Relaxed crystal structures

GdRhAs (I41md), relaxed in r2SCAN:
{"group": "I4_1md", "cell": {"a": 4.022, "c": 15.026}, "sites": [["Gd", "4a", 0, 0, 0], ["Rh", "4a", 0, 0, 0.4193], ["As", "4a", 0, 0, 0.5807]]}

GdMg4Rh5 (P4/m), relaxed in r2SCAN:
{"group": "P4/m", "cell": {"a": 7.037, "c": 3.202}, "sites": [["Gd", "1a", 0, 0, 0], ["Mg", "4j", 0.2091, 0.3997, 0], ["Rh", "4k", 0.3172, 0.1016, 0.5], ["Rh", "1d", 0.5, 0.5, 0.5]]}

GdRh5In4 (P4/m), relaxed in r2SCAN:
{"group": "P4/m", "cell": {"a": 7.089, "c": 3.415}, "sites": [["Gd", "1a", 0, 0, 0], ["In", "4j", 0.2046, 0.3957, 0], ["Rh", "4k", 0.3135, 0.1023, 0.5], ["Rh", "1d", 0.5, 0.5, 0.5]]}

GdMg5Rh4 (P4/m), relaxed in r2SCAN:
{"group": "P4/m", "cell": {"a": 7.215, "c": 3.246}, "sites": [["Gd", "1a", 0, 0, 0], ["Mg", "4j", 0.1702, 0.3943, 0], ["Rh", "4k", 0.3131, 0.1262, 0.5], ["Mg", "1d", 0.5, 0.5, 0.5]]}

GdMg6Rh3 (P6/mmm), relaxed in r2SCAN:
{"group": "P6/mmm", "cell": {"a": 8.401, "c": 3.115}, "sites": [["Gd", "1a", 0, 0, 0], ["Mg", "6m", 0.2125, 0.425, 0.5], ["Rh", "3f", 0.5, 0, 0]]}

GdRh4Cd5 (P4/m), relaxed in r2SCAN:
{"group": "P4/m", "cell": {"a": 7.04, "c": 3.581}, "sites": [["Gd", "1a", 0, 0, 0], ["Cd", "4j", 0.1828, 0.3964, 0], ["Rh", "4k", 0.3096, 0.1161, 0.5], ["Cd", "1d", 0.5, 0.5, 0.5]]}

GdMg8Rh (P4/m), relaxed in r2SCAN:
{"group": "P4/m", "cell": {"a": 8.302, "c": 3.186}, "sites": [["Gd", "1a", 0, 0, 0], ["Mg", "4j", 0.2605, 0.3874, 0], ["Mg", "4k", 0.3373, 0.0784, 0.5], ["Rh", "1d", 0.5, 0.5, 0.5]]}

GdMg7Rh2 (P2/m), relaxed in r2SCAN:
{"group": "P2/m", "cell": {"a": 7.636, "b": 3.222, "c": 8.292, "beta": 89.08}, "sites": [["Gd", "1a", 0, 0, 0], ["Mg", "1h", 0.5, 0.5, 0.5], ["Rh", "2n", 0.2965, 0.5, 0.0823], ["Mg", "2n", 0.8687, 0.5, 0.3435], ["Mg", "2m", 0.2145, 0, 0.3337], ["Mg", "2m", 0.5759, 0, 0.1586]]}

GdRh5Tl4 (P4/m), relaxed in r2SCAN:
{"group": "P4/m", "cell": {"a": 7.15, "c": 3.527}, "sites": [["Gd", "1a", 0, 0, 0], ["Tl", "4j", 0.2038, 0.3904, 0], ["Rh", "4k", 0.3123, 0.0993, 0.5], ["Rh", "1d", 0.5, 0.5, 0.5]]}

GdRh6Zn3 (P6/mmm), relaxed in r2SCAN:
{"group": "P6/mmm", "cell": {"a": 7.017, "c": 3.758}, "sites": [["Gd", "1a", 0, 0, 0], ["Rh", "6m", 0.2056, 0.4112, 0.5], ["Zn", "3f", 0.5, 0, 0]]}
